Relaxed surfaces of Fe2Co3Ge (P-3m1)

Miller indices refer to the conventional cell with roughly a = 4.0 Å, c = 9.9 Å. A slab's termination, or an adsorbate's site, needn't be the most stable one. Unless it was free, the lattice is the bulk crystal's, which may come from another functional.

A (11-20) slab with H2O added as an adsorbate (30 Co, 20 Fe, 10 Ge, 2 H and 1 O atoms, net moment 106.3 μB), relaxed in r2SCAN with the first 36 atoms held:
63
Lattice="6.9714 0 0 0 9.8888 0 0 0 22.1899" pbc="T T F"
Ge 4.673 3.294 5.699
Ge 2.298 6.595 5.699
Fe 0 0 5.835
Co 4.658 0.809 5.913
Fe 2.313 1.647 5.85
Co 0.006 2.425 5.909
Co 2.346 4.147 5.904
Fe 0 4.944 5.866
Co 4.626 5.742 5.904
Co 6.966 7.464 5.909
Fe 4.658 8.241 5.85
Co 2.314 9.08 5.913
Fe 3.486 0 7.815
Co 1.161 0.801 7.842
Fe 5.799 1.648 7.834
Co 3.487 2.457 7.841
Ge 1.163 3.303 7.832
Co 5.801 4.124 7.848
Fe 3.486 4.944 7.84
Co 1.17 5.764 7.848
Ge 5.809 6.586 7.832
Co 3.484 7.431 7.841
Fe 1.172 8.241 7.834
Co 5.811 9.087 7.842
Fe 0 0 9.845
Co 4.644 0.79 9.845
Fe 2.331 1.644 9.845
Co 0.007 2.451 9.845
Ge 4.641 3.295 9.845
Co 2.311 4.118 9.845
Fe 0 4.944 9.845
Co 4.66 5.771 9.845
Ge 2.33 6.594 9.845
Co 6.964 7.438 9.845
Fe 4.64 8.245 9.845
Co 2.328 9.099 9.845
Fe 5.8 1.647 11.845
Co 5.804 4.126 11.833
Fe 3.485 4.948 11.846
Co 1.171 5.766 11.838
Co 3.482 7.432 11.847
Fe 1.17 8.241 11.85
Co 5.806 9.085 11.837
Fe 3.479 0.007 11.88
Co 1.167 0.805 11.855
Co 3.479 2.454 11.867
Ge 1.168 3.296 11.862
Ge 5.805 6.584 11.855
Co 4.684 0.8 13.76
Co 6.963 2.422 13.764
Co 2.346 4.159 13.783
Fe 0.012 4.948 13.816
Co 4.621 5.76 13.786
Co 6.965 7.459 13.77
Fe 4.658 8.245 13.84
Co 2.31 9.056 13.768
Fe 6.958 9.879 13.83
Ge 4.689 3.308 13.946
Fe 2.294 1.638 13.954
Ge 2.289 6.591 14
O 2.389 1.64 16.142
H 2.91 0.853 16.356
H 1.479 1.429 16.39

A (11-20) slab with NH3 added as an adsorbate (30 Co, 20 Fe, 10 Ge, 3 H and 1 N atoms, net moment 106.1 μB), relaxed in r2SCAN with the first 36 atoms held:
64
Lattice="6.9714 0 0 0 9.8888 0 0 0 22.1899" pbc="T T F"
Ge 4.673 3.294 5.699
Ge 2.298 6.595 5.699
Fe 0 0 5.835
Co 4.658 0.809 5.913
Fe 2.313 1.647 5.85
Co 0.006 2.425 5.909
Co 2.346 4.147 5.904
Fe 0 4.944 5.866
Co 4.626 5.742 5.904
Co 6.966 7.464 5.909
Fe 4.658 8.241 5.85
Co 2.314 9.08 5.913
Fe 3.486 0 7.815
Co 1.161 0.801 7.842
Fe 5.799 1.648 7.834
Co 3.487 2.457 7.841
Ge 1.163 3.303 7.832
Co 5.801 4.124 7.848
Fe 3.486 4.944 7.84
Co 1.17 5.764 7.848
Ge 5.809 6.586 7.832
Co 3.484 7.431 7.841
Fe 1.172 8.241 7.834
Co 5.811 9.087 7.842
Fe 0 0 9.845
Co 4.644 0.79 9.845
Fe 2.331 1.644 9.845
Co 0.007 2.451 9.845
Ge 4.641 3.295 9.845
Co 2.311 4.118 9.845
Fe 0 4.944 9.845
Co 4.66 5.771 9.845
Ge 2.33 6.594 9.845
Co 6.964 7.438 9.845
Fe 4.64 8.245 9.845
Co 2.328 9.099 9.845
Fe 5.799 1.646 11.847
Co 5.807 4.126 11.83
Fe 3.485 4.948 11.845
Co 1.169 5.768 11.836
Co 3.482 7.432 11.844
Fe 1.169 8.242 11.85
Co 5.804 9.087 11.836
Fe 3.476 0.01 11.883
Co 1.166 0.805 11.855
Co 3.479 2.453 11.868
Ge 1.172 3.292 11.862
Ge 5.804 6.585 11.854
Co 4.684 0.799 13.766
Co 6.961 2.429 13.76
Co 2.354 4.159 13.772
Fe 0.013 4.948 13.812
Co 4.614 5.77 13.784
Co 6.965 7.454 13.769
Fe 4.655 8.243 13.836
Co 2.303 9.056 13.766
Fe 6.957 9.878 13.826
Ge 4.696 3.318 13.935
Fe 2.286 1.629 13.989
Ge 2.284 6.589 14.002
N 2.372 1.675 16.127
H 2.702 0.781 16.479
H 1.442 1.841 16.498
H 2.991 2.402 16.47

A (11-20) slab with NH3 added as an adsorbate (30 Co, 20 Fe, 10 Ge, 3 H and 1 N atoms, net moment 106.4 μB), relaxed in r2SCAN with the first 36 atoms held:
64
Lattice="6.9714 0 0 0 9.8888 0 0 0 22.1899" pbc="T T F"
Ge 4.673 3.294 5.699
Ge 2.298 6.595 5.699
Fe 0 0 5.835
Co 4.658 0.809 5.913
Fe 2.313 1.647 5.85
Co 0.006 2.425 5.909
Co 2.346 4.147 5.904
Fe 0 4.944 5.866
Co 4.626 5.742 5.904
Co 6.966 7.464 5.909
Fe 4.658 8.241 5.85
Co 2.314 9.08 5.913
Fe 3.486 0 7.815
Co 1.161 0.801 7.842
Fe 5.799 1.648 7.834
Co 3.487 2.457 7.841
Ge 1.163 3.303 7.832
Co 5.801 4.124 7.848
Fe 3.486 4.944 7.84
Co 1.17 5.764 7.848
Ge 5.809 6.586 7.832
Co 3.484 7.431 7.841
Fe 1.172 8.241 7.834
Co 5.811 9.087 7.842
Fe 0 0 9.845
Co 4.644 0.79 9.845
Fe 2.331 1.644 9.845
Co 0.007 2.451 9.845
Ge 4.641 3.295 9.845
Co 2.311 4.118 9.845
Fe 0 4.944 9.845
Co 4.66 5.771 9.845
Ge 2.33 6.594 9.845
Co 6.964 7.438 9.845
Fe 4.64 8.245 9.845
Co 2.328 9.099 9.845
Fe 5.801 1.652 11.846
Co 3.491 2.459 11.842
Ge 1.159 3.304 11.85
Co 5.797 4.12 11.841
Fe 3.485 4.95 11.849
Co 1.162 5.765 11.835
Ge 5.801 6.582 11.845
Co 5.811 9.091 11.842
Fe 3.483 0 11.888
Co 1.168 0.792 11.854
Co 3.472 7.449 11.862
Fe 1.182 8.243 11.881
Fe 6.954 0.005 13.832
Co 4.675 0.828 13.763
Fe 2.325 1.683 13.814
Co 0.004 2.425 13.773
Co 2.347 4.127 13.773
Fe 6.964 4.94 13.824
Co 4.616 5.761 13.785
Co 6.945 7.433 13.765
Fe 4.668 8.242 13.826
Co 2.325 9.085 13.905
Ge 4.677 3.302 13.999
Ge 2.271 6.558 13.967
N 2.177 9.308 16.029
H 1.635 0.221 16.336
H 1.738 8.475 16.408
H 3.105 9.393 16.432

A (11-20) slab (30 Co, 20 Fe and 10 Ge atoms, net moment 106.5 μB), relaxed in r2SCAN with the first 36 atoms held:
60
Lattice="6.9714 0 0 0 9.8888 0 0 0 22.1899" pbc="T T F"
Ge 4.673 3.294 5.699
Ge 2.298 6.595 5.699
Fe 0 0 5.835
Co 4.658 0.809 5.913
Fe 2.313 1.647 5.85
Co 0.006 2.425 5.909
Co 2.346 4.147 5.904
Fe 0 4.944 5.866
Co 4.626 5.742 5.904
Co 6.966 7.464 5.909
Fe 4.658 8.241 5.85
Co 2.314 9.08 5.913
Fe 3.486 0 7.815
Co 1.161 0.801 7.842
Fe 5.799 1.648 7.834
Co 3.487 2.457 7.841
Ge 1.163 3.303 7.832
Co 5.801 4.124 7.848
Fe 3.486 4.944 7.84
Co 1.17 5.764 7.848
Ge 5.809 6.586 7.832
Co 3.484 7.431 7.841
Fe 1.172 8.241 7.834
Co 5.811 9.087 7.842
Fe 0 0 9.845
Co 4.644 0.79 9.845
Fe 2.331 1.644 9.845
Co 0.007 2.451 9.845
Ge 4.641 3.295 9.845
Co 2.311 4.118 9.845
Fe 0 4.944 9.845
Co 4.66 5.771 9.845
Ge 2.33 6.594 9.845
Co 6.964 7.438 9.845
Fe 4.64 8.245 9.845
Co 2.328 9.099 9.845
Co 3.486 2.458 11.849
Co 5.801 4.122 11.841
Fe 3.486 4.946 11.849
Co 1.168 5.77 11.842
Co 3.482 7.432 11.849
Co 5.808 9.089 11.847
Fe 3.484 0.001 11.877
Co 1.161 0.804 11.85
Fe 5.798 1.648 11.857
Ge 1.163 3.306 11.857
Ge 5.804 6.585 11.856
Fe 1.17 8.244 11.856
Co 4.661 0.805 13.778
Fe 2.31 1.65 13.845
Co 0.002 2.434 13.778
Co 2.348 4.144 13.784
Fe 0 4.95 13.824
Co 4.616 5.754 13.786
Co 6.965 7.459 13.773
Fe 4.657 8.242 13.842
Co 2.31 9.083 13.779
Fe 6.968 0.001 13.853
Ge 4.672 3.297 13.981
Ge 2.29 6.594 13.992
